Relaxed structures: P-3m1 SrZn2As2(0001) on F-43m InP(111)A

4 cells of SrZn2As2(0001) on 4 of InP(111)A, with [2-1-10] along [10-1]; the film is strained by −1.0% and −1.0% in the plane and +0.7% along its normal. The learned potential PET-MAD placed the film on the substrate, for up to three pairs of terminations. DFT then relaxed up to 6 Å on each side of the interface, with the rest of the substrate held and the rest of the film rigid, and the same atoms of each slab alone.

The interface (32 As, 28 In, 28 P, 16 Sr and 32 Zn atoms), relaxed in r2SCAN+rVV10:
136
Lattice="8.3241 0 0 4.162 7.2089 0 0 0 64.8" pbc="T T F"
In 2.091 1.187 6.765
P 10.403 6.005 7.844
P 4.055 2.339 8.06
P 8.444 2.329 8.052
P 6.247 6.134 8.064
In 6.249 3.601 8.577
In 10.407 3.769 8.987
In 8.472 7.127 8.992
In 12.339 7.119 8.988
P 6.243 3.603 11.271
P 2.084 3.61 11.517
P 4.159 7.205 11.515
P 8.328 7.207 11.518
In 2.081 1.202 12.285
In 6.243 1.202 12.285
In 4.162 4.806 12.285
In 8.324 4.806 12.285
P 2.081 1.202 14.834
P 6.243 1.202 14.834
P 4.162 4.806 14.834
P 8.324 4.806 14.834
In 4.162 2.403 15.683
In 8.324 2.403 15.683
In 6.243 6.007 15.683
In 10.405 6.007 15.683
P 4.162 2.403 18.232
P 8.324 2.403 18.232
P 6.243 6.007 18.232
P 10.405 6.007 18.232
In 0 0 19.082
In 4.162 0 19.082
In 2.081 3.604 19.082
In 6.243 3.604 19.082
P 0 0 21.63
P 4.162 0 21.63
P 2.081 3.604 21.63
P 6.243 3.604 21.63
In 2.081 1.202 22.48
In 6.243 1.202 22.48
In 4.162 4.806 22.48
In 8.324 4.806 22.48
P 2.074 1.199 25.019
P 6.246 1.202 25.02
P 4.162 4.809 25.02
P 8.326 4.81 25.062
In 4.158 2.401 25.82
In 8.322 2.385 25.899
In 6.223 6.017 25.9
In 10.426 6.02 25.902
P 8.304 2.101 28.449
P 4.143 2.381 28.387
P 5.986 6.118 28.451
P 10.663 6.146 28.455
In 6.358 3.656 28.829
In 10.255 3.672 28.826
In 8.318 7.031 28.827
Zn 8.327 2.264 30.987
Zn 6.121 6.08 30.984
Zn 10.536 6.083 30.982
Zn 4.16 2.401 31.09
As 6.26 3.615 31.644
As 10.385 3.615 31.649
As 8.322 7.186 31.648
As 0.001 0.002 31.859
Sr 2.086 1.205 33.705
Sr 6.243 1.204 33.702
Sr 4.164 4.805 33.702
Sr 8.326 4.808 33.672
As 4.168 2.406 35.675
As 8.33 2.411 35.673
As 6.253 6.008 35.673
As 10.408 6.009 35.673
Zn 0.004 0.002 36.396
Zn 4.166 0.002 36.396
Zn 2.085 3.606 36.396
Zn 6.247 3.606 36.396
Zn 4.165 2.405 38.264
Zn 8.328 2.405 38.264
Zn 6.247 6.009 38.264
Zn 10.409 6.009 38.264
As 0.004 0.002 38.995
As 4.166 0.002 38.995
As 2.085 3.606 38.995
As 6.247 3.606 38.995
Sr 2.085 1.203 40.978
Sr 6.247 1.203 40.978
Sr 4.166 4.808 40.978
Sr 8.328 4.808 40.978
As 4.166 2.405 42.961
As 8.328 2.405 42.961
As 6.247 6.009 42.961
As 10.409 6.009 42.961
Zn 0.004 0.002 43.691
Zn 4.166 0.002 43.691
Zn 2.085 3.606 43.691
Zn 6.247 3.606 43.691
Zn 4.165 2.405 45.56
Zn 8.328 2.405 45.56
Zn 6.247 6.009 45.56
Zn 10.409 6.009 45.56
As 0.004 0.002 46.29
As 4.166 0.002 46.29
As 2.085 3.606 46.29
As 6.247 3.606 46.29
Sr 2.085 1.203 48.273
Sr 6.247 1.203 48.273
Sr 4.166 4.808 48.273
Sr 8.328 4.808 48.273
As 4.166 2.405 50.256
As 8.328 2.405 50.256
As 6.247 6.009 50.256
As 10.409 6.009 50.256
Zn 0.004 0.002 50.987
Zn 4.166 0.002 50.987
Zn 2.085 3.606 50.987
Zn 6.247 3.606 50.987
Zn 4.165 2.405 52.855
Zn 8.328 2.405 52.855
Zn 6.247 6.009 52.855
Zn 10.409 6.009 52.855
As 0.004 0.002 53.586
As 4.166 0.002 53.586
As 2.085 3.606 53.586
As 6.247 3.606 53.586
Sr 2.085 1.2 55.568
Sr 6.247 1.2 55.568
Sr 4.166 4.804 55.568
Sr 8.328 4.804 55.568
As 4.163 2.405 57.686
As 8.325 2.405 57.686
As 6.244 6.01 57.686
As 10.406 6.01 57.686
Zn 0.003 0.001 58.045
Zn 4.165 0.001 58.045
Zn 2.084 3.606 58.045
Zn 6.246 3.606 58.045

The strained slab of P-3m1 SrZn2As2(0001) alone (32 As, 16 Sr and 32 Zn atoms), relaxed in r2SCAN+rVV10:
80
Lattice="8.3241 0 0 4.162 7.2089 0 0 0 40.32" pbc="T T F"
Zn 4.161 2.402 6.741
Zn 8.322 2.403 6.741
Zn 6.242 6.006 6.742
Zn 10.403 6.007 6.74
As 6.239 3.602 7.107
As 10.402 3.602 7.104
As 8.321 7.207 7.104
As 12.482 7.207 7.104
Sr 2.077 1.201 9.224
Sr 6.239 1.201 9.223
Sr 4.158 4.805 9.225
Sr 8.32 4.806 9.227
As 4.16 2.401 11.207
As 8.323 2.401 11.206
As 6.241 6.006 11.206
As 10.404 6.006 11.206
Zn 2.08 3.602 11.931
Zn 6.242 3.602 11.931
Zn 4.161 7.206 11.931
Zn 8.323 7.206 11.931
Zn 4.161 2.401 13.799
Zn 8.323 2.401 13.799
Zn 6.242 6.005 13.799
Zn 10.404 6.005 13.799
As 2.08 3.602 14.53
As 6.242 3.602 14.53
As 4.162 7.206 14.53
As 8.323 7.206 14.53
Sr 2.08 1.199 16.513
Sr 6.242 1.199 16.513
Sr 4.162 4.803 16.513
Sr 8.323 4.803 16.513
As 4.161 2.401 18.496
As 8.323 2.401 18.496
As 6.242 6.005 18.496
As 10.405 6.005 18.496
Zn 2.08 3.602 19.226
Zn 6.242 3.602 19.226
Zn 4.161 7.206 19.226
Zn 8.323 7.206 19.226
Zn 4.161 2.401 21.095
Zn 8.323 2.401 21.095
Zn 6.242 6.005 21.095
Zn 10.404 6.005 21.095
As 2.08 3.602 21.825
As 6.242 3.602 21.825
As 4.162 7.206 21.825
As 8.323 7.206 21.825
Sr 2.08 1.199 23.808
Sr 6.242 1.199 23.808
Sr 4.162 4.803 23.808
Sr 8.323 4.803 23.808
As 4.161 2.401 25.791
As 8.323 2.401 25.791
As 6.242 6.005 25.791
As 10.405 6.005 25.791
Zn 2.08 3.602 26.522
Zn 6.242 3.602 26.522
Zn 4.161 7.206 26.522
Zn 8.323 7.206 26.522
Zn 4.161 2.401 28.39
Zn 8.323 2.401 28.39
Zn 6.242 6.005 28.39
Zn 10.404 6.005 28.39
As 2.08 3.602 29.12
As 6.242 3.602 29.12
As 4.162 7.206 29.12
As 8.323 7.206 29.12
Sr 2.081 1.196 31.102
Sr 6.243 1.196 31.102
Sr 4.162 4.8 31.102
Sr 8.324 4.8 31.102
As 4.159 2.401 33.221
As 8.321 2.401 33.221
As 6.24 6.006 33.221
As 10.402 6.006 33.221
Zn 2.08 3.602 33.58
Zn 6.242 3.602 33.58
Zn 4.161 7.206 33.58
Zn 8.323 7.206 33.58

The interface (32 As, 28 In, 28 P, 16 Sr and 32 Zn atoms), relaxed in r2SCAN+rVV10:
136
Lattice="8.3241 0 0 4.162 7.2089 0 0 0 64.8" pbc="T T F"
P 4.209 2.432 6.766
P 8.28 2.431 6.763
P 6.242 5.951 6.762
In 6.245 3.604 7.838
In 0.385 0.223 7.863
In 3.786 0.215 7.856
In 2.081 3.165 7.862
P 6.245 3.603 10.4
P 10.407 3.626 10.373
P 8.344 7.197 10.372
P 12.468 7.197 10.373
In 2.082 1.201 11.238
In 6.243 1.217 11.223
In 4.178 4.798 11.223
In 8.311 4.798 11.223
P 2.081 1.202 13.779
P 6.243 1.202 13.779
P 4.162 4.806 13.779
P 8.324 4.806 13.779
In 4.162 2.403 14.629
In 8.324 2.403 14.629
In 6.243 6.007 14.629
In 10.405 6.007 14.629
P 4.162 2.403 17.177
P 8.324 2.403 17.177
P 6.243 6.007 17.177
P 10.405 6.007 17.177
In 0 0 18.027
In 4.162 0 18.027
In 2.081 3.604 18.027
In 6.243 3.604 18.027
P 0 0 20.576
P 4.162 0 20.576
P 2.081 3.604 20.576
P 6.243 3.604 20.576
In 2.081 1.202 21.425
In 6.243 1.202 21.425
In 4.162 4.806 21.425
In 8.324 4.806 21.425
P 2.081 1.202 23.974
P 6.243 1.202 23.974
P 4.162 4.806 23.974
P 8.324 4.806 23.974
In 8.313 2.402 24.772
In 6.268 5.997 24.82
In 10.391 6.013 24.753
In 4.153 2.406 24.947
P 10.473 6.098 27.245
P 8.353 2.417 27.288
P 6.477 5.918 27.385
P 4.019 2.502 27.606
In 0.217 0.004 27.873
In 4.306 0.046 28.326
In 6.274 3.502 28.304
In 10.177 3.838 28.443
P 3.68 6.282 30.074
Zn 8.953 4.306 30.685
Zn 6.526 0.794 31.029
Zn 4.435 4.279 31.005
As 6.674 3.248 31.151
As 8.589 6.777 31.213
Zn 2.437 0.888 31.451
As 2.49 3.214 31.98
As 4.585 6.931 32.114
Sr 4.631 2.024 33.694
Sr 6.712 5.546 33.664
Sr 10.765 5.634 33.742
Sr 8.707 2.117 33.806
As 2.492 0.809 35.67
As 6.646 0.823 35.717
As 4.573 4.427 35.687
As 8.726 4.445 35.725
Zn 2.49 3.228 36.426
Zn 6.652 3.228 36.426
Zn 4.571 6.832 36.426
Zn 8.733 6.832 36.426
Zn 2.489 0.825 38.295
Zn 6.652 0.825 38.295
Zn 4.571 4.429 38.295
Zn 8.732 4.429 38.295
As 2.49 3.228 39.025
As 6.652 3.228 39.025
As 4.571 6.832 39.025
As 8.733 6.832 39.025
Sr 4.571 2.026 41.008
Sr 8.733 2.026 41.008
Sr 6.652 5.631 41.008
Sr 10.814 5.631 41.008
As 2.49 0.825 42.991
As 6.652 0.825 42.991
As 4.571 4.429 42.991
As 8.733 4.429 42.991
Zn 2.49 3.228 43.721
Zn 6.652 3.228 43.721
Zn 4.571 6.832 43.721
Zn 8.733 6.832 43.721
Zn 2.489 0.825 45.59
Zn 6.652 0.825 45.59
Zn 4.571 4.429 45.59
Zn 8.732 4.429 45.59
As 2.49 3.228 46.32
As 6.652 3.228 46.32
As 4.571 6.832 46.32
As 8.733 6.832 46.32
Sr 4.571 2.026 48.303
Sr 8.733 2.026 48.303
Sr 6.652 5.631 48.303
Sr 10.814 5.631 48.303
As 2.49 0.825 50.286
As 6.652 0.825 50.286
As 4.571 4.429 50.286
As 8.733 4.429 50.286
Zn 2.49 3.228 51.017
Zn 6.652 3.228 51.017
Zn 4.571 6.832 51.017
Zn 8.733 6.832 51.017
Zn 2.489 0.825 52.885
Zn 6.652 0.825 52.885
Zn 4.571 4.429 52.885
Zn 8.732 4.429 52.885
As 2.49 3.228 53.615
As 6.652 3.228 53.615
As 4.571 6.832 53.615
As 8.733 6.832 53.615
Sr 4.571 2.03 55.597
Sr 8.733 2.03 55.597
Sr 6.652 5.634 55.597
Sr 10.814 5.634 55.597
As 2.487 0.824 57.716
As 6.649 0.824 57.716
As 4.568 4.428 57.716
As 8.73 4.428 57.716
Zn 2.489 3.228 58.075
Zn 6.651 3.228 58.075
Zn 4.57 6.833 58.075
Zn 8.732 6.833 58.075
